Relaxed crystal structures

MgMoO4 (P-1), no spin, relaxed in r2SCAN:
{"group": "P-1", "cell": {"a": 4.684, "b": 5.693, "c": 4.887, "alpha": 89.29, "beta": 90.04, "gamma": 88.98}, "sites": [["Mg", "2i", 0.4977, 0.6754, 0.2466], ["Mo", "2i", 0.0108, 0.189, 0.2514], ["O", "2i", 0.2143, 0.8924, 0.4372], ["O", "2i", 0.781, 0.8925, 0.0569], ["O", "2i", 0.2576, 0.38, 0.4043], ["O", "2i", 0.7439, 0.3768, 0.0995]]}
